Relaxed surfaces of MgHg2CdTe4 (I-42m)

Miller indices refer to the conventional cell with roughly a = 6.6 Å, c = 13.2 Å. A slab's termination, or an adsorbate's site, needn't be the most stable one. Unless it was free, the lattice is the bulk crystal's, which may come from another functional.

A (001) slab (2 Cd, 4 Hg, 2 Mg and 8 Te atoms), relaxed in r2SCAN+rVV10:
16
Lattice="6.5126 0 0 0 6.5126 0 0 0 27.3337" pbc="T T F"
Hg 0 3.256 8.649
Te 4.636 1.405 8.756
Te 1.877 5.108 8.756
Cd 0 0 10.425
Mg 3.256 3.256 10.403
Te 1.569 1.729 12.031
Te 4.943 4.784 12.031
Hg 3.256 0 13.439
Hg 0 3.256 13.895
Te 4.825 1.527 15.303
Te 1.687 4.985 15.303
Mg 0 0 16.93
Cd 3.256 3.256 16.908
Te 1.379 1.851 18.577
Te 5.133 4.661 18.577
Hg 3.256 0 18.685

A (001) slab (2 Cd, 4 Hg, 2 Mg and 8 Te atoms), relaxed in r2SCAN+rVV10 with the first 8 atoms held:
16
Lattice="6.5126 0 0 0 6.5126 0 0 0 25.7396" pbc="T T F"
Hg 3.256 0 10.428
Hg 0 3.256 10.428
Te 4.868 1.645 12.073
Te 1.645 4.868 12.073
Cd 0 0 13.667
Mg 3.256 3.256 13.667
Te 1.645 1.645 15.261
Te 4.868 4.868 15.261
Cd 3.256 3.256 5.823
Te 1.75 1.75 8.788
Te 4.762 4.762 8.788
Mg 0 0 9.814
Hg 3.256 0 16.957
Hg 0 3.256 16.957
Te 5.525 0.988 18.55
Te 0.988 5.525 18.55

A (110) slab (3 Cd, 6 Hg, 3 Mg and 12 Te atoms), relaxed in r2SCAN+rVV10 with the first 8 atoms held:
24
Lattice="7.9471 0 0 -2.6101 7.5063 0 0 0 25.9161" pbc="T T F"
Hg 3.974 0 11.818
Te 3.968 2.829 11.795
Hg -1.305 3.753 11.818
Te -1.311 6.583 11.842
Mg 0 0 14.121
Te 0.022 2.781 14.121
Cd 2.669 3.753 14.121
Te 2.717 6.572 14.121
Te 3.869 2.9 7.029
Te -1.389 6.638 6.99
Hg 3.595 0.271 7.831
Hg 6.262 4.021 7.831
Mg 2.727 3.712 9.425
Cd -2.537 7.454 9.419
Te 0.098 2.78 9.56
Te 2.743 6.501 9.56
Te 4.02 2.792 16.408
Te -1.259 6.546 16.353
Hg -1.201 3.683 16.55
Hg 1.464 7.431 16.55
Cd 7.578 0.262 18.154
Mg 2.303 4.013 18.161
Te -0.066 2.894 18.981
Te 2.582 6.619 18.981

A (102) slab (5 Cd, 10 Hg, 5 Mg and 20 Te atoms), relaxed in r2SCAN+rVV10:
40
Lattice="6.5126 0 0 0 18.3699 0 0 0 23.6237" pbc="T T F"
Te 1.592 4.618 6.944
Te 1.545 0.031 7.04
Te 1.572 9.243 7.017
Te 1.599 13.778 6.977
Cd 2.885 2.325 7.814
Hg 2.873 6.928 7.796
Mg 2.892 11.508 7.807
Hg 2.871 16.104 7.814
Mg 0.101 0 9.409
Hg 0.245 4.608 9.384
Cd 0.118 9.193 9.418
Hg 0.268 13.779 9.427
Te 5.048 2.305 9.53
Te 5.011 11.512 9.527
Te 5.044 16.068 9.538
Te 5.008 6.876 9.566
Te 1.698 18.349 11.743
Hg 3.357 2.3 11.803
Te 1.716 4.62 11.829
Mg 3.38 6.876 11.812
Te 1.716 9.132 11.795
Hg 3.357 11.452 11.821
Cd 3.382 16.061 11.812
Te 1.698 13.773 11.881
Te 5.011 2.24 14.096
Te 5.008 6.876 14.058
Te 5.048 11.447 14.093
Te 5.044 16.054 14.085
Cd 0.118 4.559 14.206
Hg 0.245 9.144 14.239
Mg 0.101 13.752 14.214
Hg 0.268 18.344 14.197
Mg 2.892 2.244 15.817
Hg 2.873 6.825 15.828
Cd 2.885 11.428 15.809
Hg 2.871 16.018 15.81
Te 1.572 4.509 16.607
Te 1.545 13.721 16.584
Te 1.599 18.344 16.647
Te 1.592 9.134 16.68
